Relaxed structures: amorphous Co60P25Zr15

A learned potential made each cell by melting and quenching, and DFT then relaxed it at 0 K.

A cell of the glass, with its volume free (Co59P25Zr15), relaxed in r2SCAN:
99
Lattice="10.7477 0 0 0 10.7477 0 0 0 10.7477" pbc="T T T"
Co 1.788 6.355 0.134
Co 2.535 10.703 0.192
Co 4.371 9.127 0.267
Co 4.549 6.495 0.611
Co 10.68 10.619 0.722
Co 3.172 2.514 0.808
P 8.867 5.556 0.756
P 6.252 7.99 0.814
Co 8.066 0.601 1.046
Zr 0.598 4.138 1.088
Co 10.497 7.054 1.092
P 9.804 1.895 1.229
Co 5.198 4.212 1.449
P 3.063 4.986 1.391
Co 6.048 10.128 1.524
Co 5.669 1.845 1.815
Co 6.884 5.987 1.774
Zr 2.268 8.358 1.753
Zr 7.811 3.434 2.055
Co 3.839 0.15 2.325
Zr 8.382 8.703 2.371
Zr 1.208 1.296 2.63
P 0.136 9.712 2.788
Co 1.568 5.819 2.915
Co 5.725 7.985 2.918
P 7.077 0.516 3.048
Co 9.29 5.786 3.011
Co 9.338 0.571 3.157
Zr 3.541 3.012 3.248
Zr 4.319 5.901 3.516
Co 0.155 7.716 3.482
P 0.739 3.808 3.733
P 3.891 8.627 3.765
Co 6.105 3.814 4.018
Co 1.991 9.731 3.981
Co 7.259 6.407 4.185
Co 5.358 1.301 4.387
Co 9.317 3.811 4.427
P 3.076 0.753 4.529
Co 7.76 2.095 4.533
P 6.786 8.462 4.806
P 10.05 1.757 4.879
P 9.342 7.17 4.877
Co 0.115 5.646 4.958
Co 7.497 10.384 4.991
Co 2.243 4.635 5.09
Co 1.533 2.194 5.234
Co 4.998 7.5 5.361
Zr 10.202 9.778 5.412
Zr 2.193 7.646 5.508
Co 4.355 3.542 5.572
Co 4.085 9.846 5.603
P 5.789 5.323 5.738
P 5.788 0.31 6.369
Co 6.388 2.433 6.393
Co 1.885 10.508 6.405
Zr 8.313 5.218 6.529
Co 8.283 8.198 6.466
Co 3.852 1.474 6.588
Co 8.708 2.522 6.661
Co 0.102 3.837 6.662
Co 3.749 5.652 6.684
Co 10.655 7.282 6.848
Co 10.479 1.044 6.938
P 1.457 5.51 7.048
Co 6.052 9.065 7.144
Co 2.598 3.577 7.217
Co 7.996 0.169 7.299
P 1.735 1.669 7.436
P 4.417 7.506 7.471
P 1.04 8.986 7.668
Co 4.934 3.488 7.896
Co 5.901 5.653 7.97
Co 2.226 7.204 8.212
P 7.565 7.218 8.328
Co 9.673 9.341 8.274
Co 5.718 1.046 8.449
P 9.424 3.766 8.411
Zr 3.647 9.908 8.474
Co 7.264 3.01 8.652
Co 1.022 0.212 8.911
Co 0.714 2.991 9.016
Co 3.223 1.855 9.092
Zr 10.434 6.238 9.202
Co 7.905 5.24 9.329
Zr 9.341 1.152 9.37
Zr 3.168 4.739 9.416
Co 5.565 7.636 9.358
Zr 7.041 9.753 9.695
P 3.263 7.649 10.014
Co 1.104 8.727 9.953
Co 5.165 2.946 10.147
P 5.841 5.066 10.149
P 6.834 1.606 10.384
Co 9.305 3.603 10.549
Co 8.146 7.421 10.514
P 9.684 8.932 10.5
P 1.34 1.708 10.613
Co 4.711 0.669 10.717

A cell of the glass, with its volume free (Co61P25Zr15), relaxed in r2SCAN:
101
Lattice="10.8197 0 0 0 10.8197 0 0 0 10.8197" pbc="T T T"
P 1.545 9.078 0.22
Co 6.199 8.837 0.534
Co 3.488 8.038 0.64
Co 9.651 2.996 0.736
Co 7.409 4.564 0.883
Co 4.621 1.372 1.038
P 7.547 2.263 1.126
Co 10.264 9.281 1.064
Zr 5.296 5.994 1.332
Co 10.737 6.599 1.442
P 3.695 3.31 1.454
P 8.016 9.851 1.469
Zr 8.244 7.308 1.623
P 5.109 10.198 1.743
P 9.329 4.93 1.751
Co 9.192 0.773 1.89
Zr 1.089 4.31 1.92
Co 2.946 10.244 1.853
Co 2.236 1.799 1.952
P 0.099 2.009 2.345
Co 1.493 8.294 2.259
Co 6.695 0.778 2.413
Co 5.801 3.413 2.379
P 2.973 6.778 2.42
Co 3.473 4.766 2.93
Co 4.352 8.433 2.908
Co 0.656 10.737 3.014
Co 6.65 9.152 3.103
Co 7.383 5.441 3.21
Co 9.194 9.517 3.315
P 10.533 7.87 3.412
Zr 8.549 2.99 3.474
P 2.656 0.62 3.716
Co 9.786 5.766 3.713
P 6.025 7.106 3.716
Co 1.415 6.232 3.828
P 5.918 1.971 3.937
Co 4.752 10.781 3.986
Co 3.792 2.492 4.107
P 9.798 0.638 4.17
Co 3.958 6.637 4.543
Zr 2.306 8.99 4.651
Co 2.6 4.387 5.029
Zr 5.624 4.566 4.951
Zr 7.421 10.773 4.962
Zr 8.138 7.58 5.127
Zr 1.028 2.127 5.165
Co 5.34 8.717 5.359
Co 8.467 4.609 5.468
Co 0.138 4.746 5.464
Co 10.562 9.744 5.481
Co 10.769 7.128 5.608
Co 3.163 0.738 5.887
Co 5.503 1.771 5.986
Co 9.262 1.856 5.954
Co 1.998 6.242 6.176
P 7.343 2.969 6.303
P 3.64 2.92 6.475
P 3.761 7.567 6.505
P 5.417 10.488 6.755
P 1.523 10.594 6.942
Co 4.109 5.389 6.986
Co 1.343 8.369 7
Co 9.288 5.856 7.069
Co 7.308 9.243 7.098
P 9.206 10.27 7.117
Co 1.673 4.1 7.269
Co 10.207 3.561 7.426
Co 6.883 5.428 7.42
Co 3.549 9.574 7.404
Co 9.84 8.209 7.535
Co 5.574 7.576 7.782
Co 10.432 0.98 8.046
Co 5.776 3.367 8.032
Co 0.482 6.048 8.011
P 7.865 7.298 8.028
Zr 7.444 1.09 8.063
Co 4.284 1.204 8.063
Co 1.884 1.664 8.218
Co 3.461 3.71 8.624
Zr 2.674 7.259 8.95
Co 0.961 9.756 8.96
Co 5.828 9.858 8.964
Co 4.802 5.664 9.256
P 9.657 2.531 9.388
P 6.718 4.729 9.606
Co 0.928 3.65 9.651
Zr 8.619 9.29 9.735
P 5.43 1.677 9.794
Zr 9.323 5.276 9.785
Co 7.521 2.804 9.92
P 5.029 7.856 9.914
Co 7.016 6.816 9.986
Co 10.817 7.768 9.998
Zr 3.553 10.472 10.086
Co 2.868 2.343 10.357
P 1.011 5.806 10.414
Co 5.15 3.623 10.658
Co 6.894 0.387 10.781
Zr 0.584 0.902 10.801
Co 3.025 4.955 10.804

A cell of the glass, with its volume free (Co59P25Zr15), relaxed in r2SCAN:
99
Lattice="10.764 0 0 0 10.764 0 0 0 10.764" pbc="T T T"
Co 9.365 9.599 0.013
P 8.193 5.833 0.086
Zr 10.572 7.244 0.115
P 6.724 9.302 0.208
P 5.294 3.504 0.381
Co 9.601 4.148 0.412
Zr 2.666 3.633 0.609
Co 2.117 0.904 0.812
Co 4.763 8.593 0.777
Co 7.938 7.753 0.949
Co 4.647 5.518 1.129
Co 7.827 0.364 1.172
P 8.511 2.495 1.177
Co 7.175 4.228 1.19
P 2.965 9.718 1.179
Co 0.897 9.231 1.426
Zr 4.888 0.922 1.532
Co 0.639 5.216 1.614
Zr 2.673 7.064 1.607
Zr 10.585 0.878 1.939
Co 9.007 5.899 2.188
Co 6.655 9.438 2.392
Co 9.338 9.168 2.5
P 2.417 2.072 2.616
Co 4.885 3.54 2.613
Co 7.068 2.123 2.754
Co 5.467 7.335 2.799
Co 4.307 9.512 2.996
Co 0.471 7.147 3.099
P 7.665 7.549 3.067
Co 2.294 10.64 3.205
P 8.222 0.272 3.392
P 4.32 5.651 3.47
P 0.545 9.342 3.596
Co 9.361 2.34 3.714
Zr 7.041 5.015 3.823
P 10.208 5.227 3.8
Zr 2.153 4.387 3.911
Co 5.828 0.259 4.133
Co 3.765 1.75 4.287
Co 1.084 1.922 4.317
P 5.81 2.514 4.465
Co 9.159 7.093 4.459
Zr 2.76 7.977 4.605
Co 7.794 9.338 4.609
P 5.547 8.766 4.709
Co 10.468 3.681 5.22
Co 4.664 4.219 5.164
Co 7.567 1.363 5.271
Co 5.028 6.738 5.295
Co 3.951 10.278 5.401
Co 0.756 6.001 5.48
Co 0.093 8.402 5.462
Zr 10.13 0.285 5.58
P 2.192 0.755 5.713
Co 7.179 7.499 6.134
P 8.769 2.92 6.224
Co 2.92 2.831 6.293
Co 6.749 3.512 6.39
P 8.952 8.667 6.424
P 6.359 5.57 6.502
Co 5.291 1.536 6.572
P 1.235 4.127 6.627
Zr 9.112 5.665 6.596
P 1.505 7.583 6.87
Zr 6.576 10.026 6.871
Zr 3.317 5.741 7.033
Co 1.748 9.749 6.963
Co 3.937 8.502 7.151
P 4.681 3.55 7.499
Co 1.385 1.477 7.675
Co 3.625 0.296 7.754
Co 7.865 1.651 7.855
Co 10.292 3.434 7.885
Co 5.516 6.9 8.003
Co 0.78 5.828 8.087
P 10.125 1.277 8.236
Co 10.5 8.099 8.158
Co 9.29 10.075 8.186
Co 2.204 3.685 8.644
P 5.712 0.779 8.83
Zr 7.922 7.759 8.846
Zr 7.063 4.297 8.944
Co 2.289 8.021 8.896
Co 9.44 5.592 9.098
Co 5.317 9.042 9.111
Co 4.485 2.407 9.413
Co 4.486 4.888 9.355
P 2.521 1.582 9.533
Co 7.448 10.561 9.486
Zr 0.895 10.199 9.652
P 0.532 4.554 9.927
P 4.107 7.12 9.851
Co 0.499 2.32 10.046
Co 3.799 10.56 10.034
Co 9.135 1.332 10.134
Co 2.279 5.901 10.111
Co 6.796 2.033 10.432
Co 6.133 6.652 10.504

A cell of the glass, with its volume free (Co61P25Zr15), relaxed in r2SCAN:
101
Lattice="10.8318 0 0 0 10.8318 0 0 0 10.8318" pbc="T T T"
Co 8.84 5.854 0.174
Co 4.831 8.777 0.153
P 8.36 9.022 0.176
Co 6.806 7.386 0.412
Zr 2.341 10.195 0.382
P 4.209 1.389 0.591
P 5.926 5.322 0.656
Co 10.308 9.982 0.667
P 0.353 1.092 0.879
Co 2.626 2.855 1.209
Zr 0.671 5.539 1.158
Co 9.25 3.623 1.29
Co 2.742 7.636 1.284
P 7.567 2.127 1.374
Co 3.55 5.073 1.487
P 0.613 8.296 1.582
Zr 6.504 10.493 1.635
Co 9.391 1.106 2.149
Co 7.559 5.3 2.145
P 4.264 9.341 2.074
Co 0.288 2.961 2.328
Zr 8.974 7.563 2.287
Zr 5.41 3.174 2.419
Zr 5.212 6.969 2.637
Co 3.926 0.665 2.749
Co 1.473 0.999 2.783
P 8.544 10.143 3.113
P 2.642 6.396 3.191
Co 10.698 9.836 3.165
Co 7.999 3.136 3.329
Co 9.748 4.809 3.313
P 2.966 2.747 3.449
Co 1.588 4.491 3.466
Zr 2.305 9.153 3.554
P 6.668 5.23 4.197
Co 4.922 9.281 4.186
Co 10.106 2.222 4.382
P 5.134 0.531 4.65
Zr 0.34 6.761 4.604
P 0.718 0.4 4.688
Co 9.165 8.723 4.66
Zr 3.971 4.838 4.842
Co 7.168 10.509 4.765
P 8.046 1.694 4.941
Co 1.654 2.389 5.15
Co 6.345 3.281 5.088
P 0.204 4.074 5.107
Co 8.24 6.465 5.247
Co 5.62 7.015 5.332
Co 3.268 7.517 5.274
Co 4.142 2.231 5.519
P 7.209 8.488 5.507
Co 3.022 10.775 5.548
Co 9.579 0.058 5.56
Co 8.701 4.031 5.606
Co 0.79 9.148 5.58
Co 6.306 1.308 6.396
Co 6.614 5.151 6.738
Co 10.408 5.43 6.664
Co 0.906 0.408 6.865
P 2.609 8.94 6.897
P 2.595 1.696 7.049
P 5.125 3.631 7.023
Zr 5.151 9.602 6.979
Co 8.525 1.984 7.061
Zr 9.699 8.284 7.125
Co 1.351 7.253 7.225
Co 7.8 10.247 7.252
Co 6.912 7.599 7.464
Co 3.055 3.708 7.606
P 8.483 6.026 7.564
Zr 4.106 6.284 7.641
P 9.836 0.377 7.752
P 1.56 5.246 7.754
Zr 0.284 2.933 7.883
Co 4.551 1.71 8.079
Co 8.705 4.074 8.269
Co 2.747 10.712 8.321
Co 6.735 2.952 8.368
P 6.498 0.706 8.516
Co 0.928 9.088 8.715
Co 10.541 5.923 9.026
Co 3.387 8.507 9.074
Co 6.611 5.663 9.238
P 5.602 7.79 9.177
Co 9.423 9.752 9.247
Co 0.599 0.507 9.449
Co 8.356 7.469 9.36
Co 6.85 9.599 9.523
Co 2.559 1.933 9.576
Co 4.575 10.753 9.741
Co 2.125 4.562 9.849
Co 1.856 6.919 9.835
Zr 4.56 3.722 9.917
Zr 8.852 1.475 10.006
P 9.807 4.105 10.074
Co 10.5 7.822 10.388
Co 6.177 1.565 10.499
Co 4.29 6.445 10.454
Co 0.595 2.902 10.636
Co 7.311 3.816 10.672
